Relaxed structures: Ibam V6Si5(011) on Pm-3m PrHg(110)

2 cells of V6Si5(011) on 6 of PrHg(110), with [100] along [001]; the film is strained by +2.9% and −1.7% in the plane and +0.0% along its normal. The learned potential PET-MAD placed the film on the substrate, for up to three pairs of terminations. DFT then relaxed up to 6 Å on each side of the interface, with the rest of the substrate held and the rest of the film rigid, and the same atoms of each slab alone.

The interface (30 Hg, 30 Pr, 60 Si and 72 V atoms), relaxed in r2SCAN+rVV10:
192
Lattice="7.6502 0 0 0 16.2286 0 0 0 40.32" pbc="T T F"
Pr 3.822 5.393 7.064
Pr 7.647 5.393 7.064
Pr 3.822 10.802 7.064
Pr 7.647 10.802 7.064
Pr 3.822 16.212 7.064
Pr 7.647 16.212 7.064
Hg 1.91 2.689 7.253
Hg 5.735 2.689 7.253
Hg 1.91 8.098 7.253
Hg 5.735 8.098 7.253
Hg 1.91 13.508 7.253
Hg 5.735 13.508 7.253
Hg 1.92 0.001 9.739
Hg 5.745 0.001 9.739
Hg 1.92 5.41 9.739
Hg 5.745 5.41 9.739
Hg 1.92 10.82 9.739
Hg 5.745 10.82 9.739
Pr 0.002 2.701 9.979
Pr 3.827 2.701 9.979
Pr 0.002 8.111 9.979
Pr 3.827 8.111 9.979
Pr 0.002 13.521 9.979
Pr 3.827 13.521 9.979
Pr 0 0 12.694
Pr 3.825 0 12.694
Hg 1.913 2.705 12.694
Hg 5.738 2.705 12.694
Pr 0 5.41 12.694
Pr 3.825 5.41 12.694
Hg 1.913 8.114 12.694
Hg 5.738 8.114 12.694
Pr 0 10.819 12.694
Pr 3.825 10.819 12.694
Hg 1.913 13.524 12.694
Hg 5.738 13.524 12.694
Hg 1.882 10.921 15.114
Hg 1.903 16.15 15.149
Hg 5.527 5.459 15.285
Hg 5.768 16.225 15.341
Pr 7.572 7.883 15.357
Hg 5.818 10.682 15.421
Pr 3.673 13.522 15.446
Pr 7.519 2.96 15.506
Hg 2.081 5.352 15.529
Pr 3.568 8.242 15.599
Pr 3.753 2.516 15.672
Pr 7.415 13.486 15.743
Pr 0.523 0.342 17.844
Hg 5.72 8.343 17.785
Pr 0.735 10.554 17.927
Hg 5.852 2.515 18.146
Hg 1.746 3.367 18.12
Pr 4.256 5.447 18.267
Pr 4.662 11.628 18.339
Hg 2.146 13.685 18.355
Pr 4.536 15.615 18.521
Pr 0.446 6.37 18.912
Hg 2.908 8.391 18.9
Hg 6.963 13.713 18.901
Si 2.726 1.241 19.906
Si 6.672 9.313 20.003
Si 2.058 11.629 20.448
V 0.477 2.423 20.549
Si 5.79 3.592 20.488
V 1.15 15.767 20.527
V 5.045 7.668 20.6
V 3.185 3.443 20.68
V 4.342 10.416 20.692
V 7.097 11.502 20.773
V 5.163 1.327 20.945
V 1.339 9.429 21.026
Si 4.393 5.407 21.205
Si 0.667 13.453 21.219
V 3.151 13.51 21.357
V 6.879 5.42 21.469
V 6.085 14.729 21.641
Si 3.584 15.803 21.61
V 2.242 6.616 21.7
Si 7.416 7.675 21.718
Si 1.302 4.291 21.922
Si 5.168 12.375 21.932
Si 7.364 0.615 22.167
Si 3.554 8.687 22.266
V 2.118 1.751 22.447
V 5.979 9.837 22.52
Si 4.468 2.818 22.786
V 7.036 2.89 22.827
V 1.337 15.105 22.803
V 5.167 6.968 22.864
Si 0.677 10.93 22.861
V 3.231 10.988 22.851
V 5.119 0.593 23.329
V 3.227 4.736 23.448
V 1.308 8.703 23.379
V 7.077 12.852 23.437
Si 5.74 4.707 23.541
Si 1.952 12.859 23.497
V 4.214 14.021 23.735
V 0.394 5.891 23.791
Si 6.702 15.106 24.123
Si 2.881 6.98 24.158
Si 1.297 3.473 24.264
Si 5.137 11.605 24.279
Si 2.873 16.18 24.419
Si 6.706 8.054 24.461
V 0.421 1.022 24.773
V 4.257 9.138 24.818
V 3.246 2.18 25.136
Si 5.79 2.169 25.093
Si 1.974 10.282 25.128
V 7.076 10.294 25.149
V 5.135 6.322 25.192
V 1.316 14.442 25.171
Si 4.463 4.072 25.741
V 7.021 4.069 25.729
V 1.306 8.061 25.695
Si 0.638 12.187 25.741
V 3.196 12.183 25.729
V 5.131 16.175 25.695
V 2.178 5.217 26.089
V 6.003 13.331 26.089
Si 7.392 6.307 26.42
Si 3.566 14.422 26.42
Si 1.31 2.786 26.579
Si 5.135 10.9 26.579
Si 3.567 7.374 26.736
Si 7.393 15.489 26.736
V 2.179 0.353 27.065
V 6.005 8.467 27.065
Si 4.464 1.494 27.418
V 7.019 1.498 27.427
Si 0.639 9.608 27.418
V 3.193 9.612 27.427
V 5.131 5.62 27.46
V 1.306 13.734 27.46
V 3.247 3.385 28.022
Si 5.801 3.386 28.033
V 1.31 7.377 27.988
Si 1.976 11.5 28.033
V 7.072 11.499 28.022
V 5.135 15.491 27.988
V 0.441 4.55 28.352
V 4.266 12.665 28.352
Si 2.891 5.628 28.707
Si 6.716 13.743 28.707
Si 1.306 2.092 28.798
Si 5.131 10.206 28.798
Si 6.723 6.683 29.004
Si 2.898 14.797 29.004
V 4.262 7.756 29.305
V 0.437 15.87 29.305
V 3.269 0.823 29.665
Si 5.816 0.812 29.701
Si 1.99 8.926 29.701
V 7.094 8.937 29.665
V 5.147 4.963 29.8
V 1.322 13.077 29.8
Si 4.472 2.736 30.316
V 7.034 2.727 30.255
V 1.316 6.673 30.322
V 3.208 10.841 30.255
Si 0.647 10.851 30.316
V 5.141 14.787 30.322
V 2.121 3.824 30.553
V 5.946 11.938 30.553
Si 1.307 1.344 30.993
Si 5.132 9.459 30.993
Si 7.343 4.957 31.062
Si 3.518 13.072 31.062
Si 3.542 5.992 31.383
Si 7.367 14.106 31.383
V 6.048 7.157 31.472
V 2.223 15.271 31.472
V 7.023 0.182 31.887
V 3.198 8.296 31.887
Si 4.5 0.15 32.043
Si 0.675 8.264 32.043
V 5.112 4.253 32.128
V 1.287 12.367 32.128
V 3.182 2.067 32.359
V 7.008 10.182 32.359
V 0.499 3.039 32.544
V 1.254 5.996 32.548
V 4.324 11.154 32.544
V 5.079 14.111 32.548
Si 5.803 2.083 32.627
Si 1.978 10.198 32.627
Si 2.724 4.244 33.118
Si 6.549 12.358 33.118
Si 1.339 0.707 33.238
Si 5.164 8.822 33.238

The strained slab of Ibam V6Si5(011) alone (60 Si and 72 V atoms), relaxed in r2SCAN+rVV10:
132
Lattice="7.6502 0 0 0 16.2286 0 0 0 26.88" pbc="T T F"
Si 2.755 1.308 6.765
Si 6.58 9.422 6.764
Si 5.911 3.551 7.272
Si 2.086 11.665 7.272
V 4.974 7.807 7.429
V 1.147 15.922 7.429
V 0.554 2.408 7.487
V 4.379 10.523 7.487
V 3.317 3.41 7.672
V 7.142 11.525 7.672
Si 4.461 5.484 7.783
Si 0.636 13.599 7.782
V 5.095 1.425 7.855
V 1.269 9.54 7.855
V 6.983 5.438 8.247
V 3.158 13.553 8.246
Si 7.395 7.746 8.468
Si 3.57 15.86 8.469
V 2.241 6.613 8.589
V 6.067 14.728 8.589
Si 1.359 4.296 8.752
Si 5.184 12.411 8.752
Si 7.341 0.644 9.024
Si 3.516 8.758 9.022
V 2.135 1.802 9.333
V 5.96 9.917 9.333
V 5.174 7.008 9.62
V 1.349 15.122 9.62
Si 4.508 2.845 9.743
V 7.074 2.919 9.687
Si 0.682 10.959 9.743
V 3.249 11.033 9.687
V 5.148 0.615 10.203
V 3.265 4.794 10.245
V 1.323 8.729 10.202
V 7.09 12.908 10.245
Si 5.78 4.774 10.332
Si 1.954 12.889 10.332
V 0.428 5.937 10.594
V 4.252 14.051 10.595
Si 2.915 7.027 11.011
Si 6.74 15.141 11.011
Si 1.333 3.527 11.122
Si 5.158 11.642 11.122
Si 6.71 8.102 11.257
Si 2.885 16.217 11.257
V 0.435 1.049 11.64
V 4.26 9.163 11.64
V 3.268 2.21 12.006
Si 5.816 2.206 11.953
V 5.17 6.362 12.02
Si 1.991 10.32 11.953
V 7.093 10.325 12.006
V 1.345 14.476 12.02
V 1.324 8.1 12.537
V 5.149 16.214 12.537
Si 4.481 4.111 12.583
V 7.039 4.108 12.572
Si 0.656 12.226 12.583
V 3.214 12.222 12.572
V 2.196 5.256 12.931
V 6.021 13.37 12.931
Si 7.41 6.346 13.262
Si 3.584 14.461 13.262
Si 1.328 2.825 13.421
Si 5.153 10.939 13.421
Si 3.585 7.413 13.578
Si 7.41 15.528 13.578
V 2.197 0.392 13.907
V 6.022 8.506 13.907
Si 4.482 1.533 14.26
V 7.036 1.537 14.27
V 5.149 5.659 14.302
Si 0.657 9.647 14.26
V 3.211 9.651 14.27
V 1.324 13.773 14.302
V 1.328 7.415 14.83
V 5.153 15.53 14.83
V 3.265 3.424 14.864
Si 5.819 3.425 14.875
Si 1.994 11.539 14.875
V 7.09 11.538 14.864
V 0.459 4.589 15.194
V 4.284 12.704 15.194
Si 2.909 5.667 15.549
Si 6.734 13.782 15.549
Si 1.324 2.131 15.64
Si 5.149 10.245 15.64
Si 6.741 6.722 15.847
Si 2.916 14.836 15.847
V 4.28 7.795 16.147
V 0.455 15.909 16.147
V 3.287 0.862 16.507
Si 5.834 0.851 16.543
Si 2.009 8.965 16.543
V 7.112 8.976 16.507
V 5.165 5.002 16.642
V 1.34 13.116 16.642
V 7.052 2.766 17.097
V 3.226 10.88 17.097
Si 4.49 2.775 17.158
V 1.334 6.712 17.164
Si 0.665 10.89 17.158
V 5.159 14.826 17.164
V 2.139 3.863 17.395
V 5.964 11.977 17.395
Si 1.325 1.383 17.835
Si 5.15 9.498 17.835
Si 7.361 4.996 17.904
Si 3.536 13.111 17.904
Si 3.56 6.031 18.225
Si 7.385 14.145 18.225
V 6.066 7.196 18.314
V 2.24 15.31 18.314
V 7.041 0.221 18.729
V 3.216 8.335 18.729
Si 4.519 0.189 18.885
Si 0.693 8.303 18.885
V 5.13 4.292 18.97
V 1.305 12.406 18.97
V 3.2 2.107 19.201
V 7.026 10.221 19.201
V 0.517 3.078 19.386
V 1.272 6.035 19.39
V 4.342 11.193 19.386
V 5.097 14.15 19.39
Si 5.821 2.122 19.469
Si 1.996 10.237 19.469
Si 2.742 4.282 19.961
Si 6.567 12.397 19.961
Si 1.357 0.746 20.08
Si 5.182 8.861 20.08

The interface (30 Hg, 30 Pr, 60 Si and 72 V atoms), relaxed in r2SCAN+rVV10:
192
Lattice="7.6502 0 0 0 16.2286 0 0 0 40.32" pbc="T T F"
Pr 3.822 5.393 7.048
Pr 7.647 5.393 7.048
Pr 3.822 10.802 7.048
Pr 7.647 10.802 7.048
Pr 3.822 16.212 7.048
Pr 7.647 16.212 7.048
Hg 1.91 2.689 7.237
Hg 5.735 2.689 7.237
Hg 1.91 8.098 7.237
Hg 5.735 8.098 7.237
Hg 1.91 13.508 7.237
Hg 5.735 13.508 7.237
Hg 1.92 0.001 9.722
Hg 5.745 0.001 9.722
Hg 1.92 5.41 9.722
Hg 5.745 5.41 9.722
Hg 1.92 10.82 9.722
Hg 5.745 10.82 9.722
Pr 0.002 2.701 9.962
Pr 3.827 2.701 9.962
Pr 0.002 8.111 9.962
Pr 3.827 8.111 9.962
Pr 0.002 13.521 9.962
Pr 3.827 13.521 9.962
Pr 0 0 12.678
Pr 3.825 0 12.678
Hg 1.913 2.705 12.678
Hg 5.738 2.705 12.678
Pr 0 5.41 12.678
Pr 3.825 5.41 12.678
Hg 1.913 8.114 12.678
Hg 5.738 8.114 12.678
Pr 0 10.819 12.678
Pr 3.825 10.819 12.678
Hg 1.913 13.524 12.678
Hg 5.738 13.524 12.678
Pr 0.04 2.75 15.226
Hg 5.572 5.406 15.321
Hg 2.016 5.526 15.348
Hg 1.964 10.864 15.306
Pr 3.764 13.743 15.29
Pr 3.733 2.732 15.419
Hg 5.722 10.909 15.358
Pr 7.646 13.566 15.37
Hg 5.865 0.132 15.503
Pr 3.872 8.096 15.613
Pr 0.016 8.291 15.637
Hg 1.714 0.061 15.662
Hg 5.9 2.637 17.737
Pr 7.497 5.313 17.816
Hg 5.475 13.579 17.835
Hg 2.201 13.858 17.943
Hg 1.573 2.681 17.963
Pr 3.909 10.787 18.123
Pr 3.835 0.417 18.19
Pr 0.135 11.502 18.16
Hg 1.805 8.216 18.401
Hg 5.725 7.986 18.537
Pr 7.47 15.973 18.554
Pr 3.729 5.175 18.723
V 4.067 14.311 20
V 0.279 6.585 20.121
Si 3.074 2.389 20.23
Si 6.557 10.197 20.303
V 5.701 2.469 20.434
V 1.665 10.228 20.442
Si 2.299 12.669 20.643
V 0.956 3.744 20.747
Si 6.204 4.829 20.725
V 4.779 11.868 20.818
Si 3.993 9.375 20.926
Si 0.163 1.318 20.974
Si 6.317 13.926 21.051
Si 3.283 0.052 21.303
Si 2.394 5.811 21.269
V 3.981 4.06 21.739
V 4.824 6.97 21.72
Si 7.073 8.149 21.73
V 0.067 12.045 21.698
V 1.013 15.113 21.715
V 5.824 16.174 21.812
V 1.994 8.091 21.863
V 3.854 13.961 22.289
V 0.08 5.872 22.375
V 2.017 1.834 22.519
Si 4.518 1.777 22.505
Si 0.711 9.905 22.646
V 5.808 9.963 22.634
V 6.821 3.022 22.712
V 3.006 11.102 22.799
Si 1.674 4.124 23.129
Si 5.48 12.269 23.142
Si 0.037 0.64 23.291
Si 3.845 8.738 23.308
Si 5.471 5.151 23.43
Si 1.625 13.225 23.367
V 3.035 6.257 23.793
V 6.876 14.384 23.76
Si 4.558 15.518 24.044
V 3.892 3.426 24.127
Si 0.733 7.412 24.115
V 5.812 7.418 24.104
V 0.031 11.559 24.141
V 1.972 15.495 24.091
Si 3.232 1.164 24.747
V 5.766 1.167 24.737
V 0.076 5.174 24.698
V 3.872 13.302 24.679
V 1.946 9.29 24.791
Si 7.057 9.289 24.8
V 0.991 2.347 25.082
V 4.801 10.456 25.091
Si 6.151 3.415 25.402
Si 2.318 11.547 25.401
Si 3.891 8.021 25.575
Si 0.066 16.136 25.575
Si 2.323 4.495 25.733
Si 6.148 12.61 25.733
V 4.76 5.588 26.061
V 0.935 13.702 26.061
V 1.949 6.733 26.424
Si 7.045 6.729 26.414
Si 3.22 14.843 26.414
V 5.774 14.848 26.424
V 3.887 2.741 26.456
V 0.061 10.855 26.456
V 2.003 0.506 27.019
Si 4.556 0.507 27.029
V 0.066 4.497 26.984
Si 0.731 8.621 27.029
V 5.828 8.62 27.019
V 3.891 12.612 26.984
V 6.841 1.654 27.382
V 3.016 9.768 27.382
Si 1.628 2.742 27.707
Si 5.453 10.857 27.707
Si 3.886 7.335 27.866
Si 0.061 15.449 27.866
Si 5.452 3.813 28.024
Si 1.627 11.927 28.024
V 3.014 4.887 28.318
V 6.839 13.001 28.318
V 5.831 6.066 28.649
V 2.006 14.181 28.649
V 3.886 2.062 28.719
Si 0.749 6.069 28.666
V 0.061 10.176 28.719
Si 4.574 14.183 28.666
V 0.065 3.818 29.263
Si 7.028 7.946 29.315
V 1.961 7.976 29.293
V 3.89 11.933 29.263
Si 3.203 16.061 29.315
V 5.787 16.091 29.293
V 0.879 0.976 29.644
V 4.705 9.09 29.644
Si 6.108 2.121 30.012
Si 2.283 10.235 30.012
Si 3.895 6.625 30.112
Si 0.07 14.739 30.112
Si 2.272 3.119 30.257
Si 6.098 11.233 30.257
V 4.772 4.265 30.62
V 0.947 12.379 30.62
Si 7.064 5.472 30.827
Si 3.239 13.586 30.827
V 1.956 5.411 30.895
V 5.781 13.525 30.895
V 3.856 1.347 31.097
V 0.031 9.461 31.097
V 5.756 7.319 31.529
V 1.931 15.433 31.529
V 6.757 0.297 31.651
V -0.001 3.225 31.656
V 2.932 8.412 31.651
V 3.825 11.339 31.656
Si 0.654 7.135 32.014
Si 4.479 15.249 32.014
Si 1.514 1.46 32.309
Si 5.339 9.575 32.309
Si 3.841 5.992 32.469
Si 0.016 14.106 32.469
Si 5.431 2.551 32.604
V 2.975 3.58 32.59
Si 1.606 10.665 32.604
V 6.8 11.694 32.59
V 5.995 4.923 32.925
V 2.17 13.037 32.925
Si 0.896 4.883 33.224
Si 4.721 12.998 33.224
V 3.685 0.886 33.262
V 7.51 9.001 33.262

The strained slab of Ibam V6Si5(011) alone (60 Si and 72 V atoms), relaxed in r2SCAN+rVV10:
132
Lattice="7.6502 0 0 0 16.2286 0 0 0 26.88" pbc="T T F"
V 0.289 6.404 6.816
V 4.114 14.519 6.817
Si 3.03 2.392 6.905
Si 6.855 10.507 6.905
V 5.627 2.447 7.213
V 1.802 10.561 7.213
V 0.971 3.729 7.504
Si 6.193 4.809 7.469
V 4.796 11.843 7.504
Si 2.368 12.923 7.469
Si 0.128 1.337 7.627
Si 3.953 9.451 7.627
Si 2.442 5.824 7.855
Si 6.267 13.938 7.855
Si 3.27 0.124 8.124
Si 7.095 8.238 8.124
V 3.991 4.057 8.437
V 0.166 12.171 8.437
V 4.783 7.031 8.508
V 0.958 15.146 8.508
V 2.03 8.085 8.624
V 5.855 16.199 8.624
V 0.096 5.939 9.068
V 3.921 14.053 9.068
Si 4.513 1.808 9.286
V 1.996 1.882 9.251
Si 0.688 9.923 9.286
V 5.821 9.997 9.251
V 6.795 3.042 9.456
V 2.97 11.156 9.456
Si 1.68 4.183 9.852
Si 5.506 12.297 9.852
Si 0.04 0.72 10.03
Si 3.865 8.834 10.03
Si 5.493 5.18 10.129
Si 1.668 13.295 10.129
V 3.075 6.336 10.473
V 6.9 14.45 10.473
Si 0.746 7.457 10.832
V 5.815 7.457 10.813
V 1.99 15.571 10.813
Si 4.571 15.572 10.832
V 3.899 3.487 10.854
V 0.074 11.602 10.854
V 0.084 5.229 11.426
V 3.909 13.343 11.426
Si 3.235 1.229 11.482
V 5.774 1.228 11.493
V 1.948 9.342 11.493
Si 7.06 9.343 11.482
V 0.998 2.408 11.81
V 4.823 10.522 11.81
Si 6.154 3.482 12.122
Si 2.329 11.596 12.122
Si 3.902 8.075 12.296
Si 0.077 16.189 12.296
Si 2.334 4.549 12.454
Si 6.159 12.663 12.454
V 4.771 5.642 12.783
V 0.946 13.756 12.783
V 1.96 6.787 13.145
Si 7.056 6.782 13.135
Si 3.231 14.897 13.135
V 5.785 14.901 13.145
V 3.898 2.794 13.177
V 0.073 10.909 13.177
V 2.014 0.559 13.74
V 0.077 4.551 13.705
V 5.839 8.674 13.74
V 3.902 12.665 13.705
Si 4.568 0.56 13.751
Si 0.743 8.675 13.751
V 6.852 1.708 14.103
V 3.027 9.822 14.103
Si 1.639 2.796 14.429
Si 5.464 10.91 14.429
Si 3.897 7.388 14.588
Si 0.072 15.503 14.588
Si 5.463 3.866 14.745
Si 1.638 11.981 14.745
V 3.025 4.941 15.039
V 6.85 13.055 15.039
V 3.897 2.115 15.44
Si 0.76 6.122 15.387
V 5.842 6.12 15.37
V 0.072 10.229 15.44
V 2.017 14.234 15.37
Si 4.585 14.236 15.387
V 0.076 3.872 15.984
V 1.972 8.03 16.015
Si 7.039 8 16.036
V 3.901 11.986 15.984
Si 3.214 16.114 16.036
V 5.798 16.144 16.015
V 0.89 1.03 16.366
V 4.716 9.144 16.366
Si 6.119 2.175 16.733
Si 2.294 10.289 16.733
Si 3.906 6.679 16.833
Si 0.081 14.793 16.833
Si 2.284 3.172 16.978
Si 6.109 11.287 16.978
V 4.783 4.319 17.342
V 0.958 12.433 17.342
Si 7.076 5.526 17.548
Si 3.25 13.64 17.548
V 1.967 5.464 17.616
V 5.792 13.579 17.616
V 3.867 1.401 17.818
V 0.042 9.515 17.818
V 5.767 7.372 18.25
V 1.942 15.487 18.25
V 6.768 0.351 18.372
V 0.011 3.278 18.377
V 2.943 8.465 18.372
V 3.836 11.393 18.377
Si 0.665 7.188 18.735
Si 4.491 15.302 18.735
Si 1.525 1.514 19.03
Si 5.35 9.628 19.03
Si 3.852 6.046 19.19
Si 0.027 14.16 19.19
Si 5.442 2.604 19.325
V 2.986 3.634 19.311
Si 1.617 10.719 19.325
V 6.811 11.748 19.311
V 6.006 4.976 19.647
V 2.181 13.091 19.647
Si 0.907 4.937 19.945
Si 4.732 13.051 19.945
V 3.696 0.94 19.984
V 7.521 9.054 19.984

The interface (30 Hg, 30 Pr, 60 Si and 72 V atoms), relaxed in r2SCAN+rVV10:
192
Lattice="7.6502 0 0 0 16.2286 0 0 0 40.32" pbc="T T F"
Pr 3.822 5.393 6.999
Pr 7.647 5.393 6.999
Pr 3.822 10.802 6.999
Pr 7.647 10.802 6.999
Pr 3.822 16.212 6.999
Pr 7.647 16.212 6.999
Hg 1.91 2.689 7.189
Hg 5.735 2.689 7.189
Hg 1.91 8.098 7.189
Hg 5.735 8.098 7.189
Hg 1.91 13.508 7.189
Hg 5.735 13.508 7.189
Hg 1.92 0.001 9.674
Hg 5.745 0.001 9.674
Hg 1.92 5.41 9.674
Hg 5.745 5.41 9.674
Hg 1.92 10.82 9.674
Hg 5.745 10.82 9.674
Pr 0.002 2.701 9.914
Pr 3.827 2.701 9.914
Pr 0.002 8.111 9.914
Pr 3.827 8.111 9.914
Pr 0.002 13.521 9.914
Pr 3.827 13.521 9.914
Pr 0 0 12.63
Pr 3.825 0 12.63
Hg 1.913 2.705 12.63
Hg 5.738 2.705 12.63
Pr 0 5.41 12.63
Pr 3.825 5.41 12.63
Hg 1.913 8.114 12.63
Hg 5.738 8.114 12.63
Pr 0 10.819 12.63
Pr 3.825 10.819 12.63
Hg 1.913 13.524 12.63
Hg 5.738 13.524 12.63
Hg 5.738 10.845 15.168
Pr 7.519 13.541 15.247
Hg 5.737 0.015 15.25
Pr 0.19 7.963 15.264
Hg 1.866 10.85 15.312
Hg 1.894 0.011 15.406
Hg 2.172 5.477 15.426
Pr 3.801 13.637 15.376
Pr 3.917 2.601 15.5
Pr 0.201 2.951 15.525
Hg 5.772 5.403 15.479
Pr 4.128 8.12 15.461
Hg 2.296 8.432 17.827
Hg 1.359 13.324 17.765
Pr 7.384 10.496 17.905
Pr 3.901 11.271 17.929
Pr 7.429 0.111 17.983
Hg 5.963 2.912 17.976
Hg 2.105 2.374 18.129
Pr 3.78 5.353 18.348
Hg 6.079 13.553 18.462
Pr 7.635 6.626 18.611
Pr 3.502 15.42 18.654
Hg 4.987 8.313 18.927
Si 6.258 4.612 19.94
Si 2.547 12.846 19.98
Si 5.079 1.117 20.077
Si 1.094 9.149 20.131
Si 5.808 11.429 20.428
Si 1.925 3.344 20.542
V 2.766 7.525 20.648
V 7.279 2.307 20.684
V 3.342 10.366 20.742
V 6.525 15.579 20.658
V 4.448 3.231 20.886
V 0.75 11.391 20.915
V 2.609 1.131 21.065
V 6.41 9.228 21.094
Si 3.185 5.221 21.259
V 4.596 13.291 21.289
Si 7.09 13.302 21.278
V 0.682 5.152 21.39
V 5.436 6.345 21.679
V 1.627 14.447 21.727
Si 0.339 7.46 21.778
Si 4.163 15.581 21.783
Si 0.382 0.411 22.224
Si 6.354 4.022 22.204
Si 2.629 12.185 22.238
Si 4.198 8.511 22.306
V 5.593 1.534 22.62
V 1.757 9.653 22.62
V 2.572 6.798 22.944
Si 7.06 10.727 22.939
V 6.401 14.922 22.936
Si 3.202 2.604 22.954
V 0.643 2.667 22.974
V 4.52 10.77 22.965
V 2.594 0.372 23.448
V 6.431 8.492 23.454
Si 5.769 12.67 23.533
Si 1.922 4.545 23.558
V 4.428 4.529 23.566
V 0.644 12.632 23.586
V 7.312 5.714 23.897
V 3.512 13.851 23.933
Si 4.841 6.776 24.221
Si 1.01 14.895 24.228
Si 6.393 3.263 24.435
Si 2.595 11.365 24.438
Si 4.848 15.971 24.546
Si 1.023 7.848 24.554
V 7.29 0.798 24.886
V 3.478 8.91 24.896
Si 1.918 1.944 25.213
V 4.456 1.96 25.248
V 0.638 10.077 25.247
Si 5.75 10.061 25.217
V 2.576 6.101 25.275
V 6.401 14.216 25.27
V 0.697 3.85 25.838
Si 3.251 3.852 25.848
V 6.41 7.842 25.803
V 4.522 11.965 25.838
Si 7.076 11.966 25.848
V 2.585 15.956 25.803
V 5.535 4.999 26.201
V 1.71 13.113 26.201
Si 0.322 6.087 26.526
Si 4.147 14.201 26.526
Si 6.405 2.565 26.685
Si 2.58 10.679 26.685
Si 4.146 7.157 26.843
Si 0.321 15.272 26.843
V 5.535 0.133 27.172
V 1.71 8.247 27.172
V 0.695 1.279 27.535
Si 3.249 1.278 27.527
V 4.52 9.393 27.535
Si 7.074 9.392 27.527
V 2.583 5.402 27.567
V 6.408 13.516 27.567
Si 1.905 3.186 28.125
V 4.46 3.183 28.085
V 6.392 7.151 28.068
V 0.635 11.298 28.085
Si 5.73 11.3 28.125
V 2.567 15.265 28.068
V 7.274 4.321 28.442
V 3.449 12.436 28.442
Si 4.827 5.411 28.817
Si 1.002 13.525 28.817
Si 6.393 1.87 28.949
Si 2.568 9.985 28.949
Si 0.965 6.471 29.071
Si 4.79 14.585 29.071
V 3.435 7.554 29.434
V 7.26 15.669 29.434
Si 1.908 0.61 29.74
Si 5.733 8.724 29.74
V 4.448 0.602 29.812
V 0.623 8.716 29.812
V 2.563 4.784 29.889
V 6.388 12.899 29.889
Si 3.223 2.548 30.331
Si 7.048 10.662 30.331
V 0.673 2.491 30.372
V 4.498 10.605 30.372
V 6.374 6.498 30.452
V 2.549 14.613 30.452
V 5.583 3.603 30.742
V 1.757 11.717 30.742
Si 0.362 4.752 31.066
Si 4.187 12.866 31.066
Si 6.396 1.096 31.247
Si 2.571 9.21 31.247
V 1.664 6.872 31.472
V 5.489 14.986 31.472
Si 4.146 5.777 31.565
Si 0.321 13.892 31.565
V 4.574 8.083 31.849
V 0.749 16.198 31.849
V 2.597 3.995 32.206
V 6.422 12.11 32.206
V 4.468 1.976 32.347
Si 7.114 8.035 32.257
V 0.643 10.09 32.347
Si 3.288 16.149 32.257
V 7.156 2.977 32.58
V 6.506 5.742 32.639
V 3.33 11.091 32.58
V 2.681 13.857 32.639
Si 1.826 1.857 32.787
Si 5.651 9.971 32.787
Si 4.959 4.064 33.31
Si 1.134 12.178 33.31
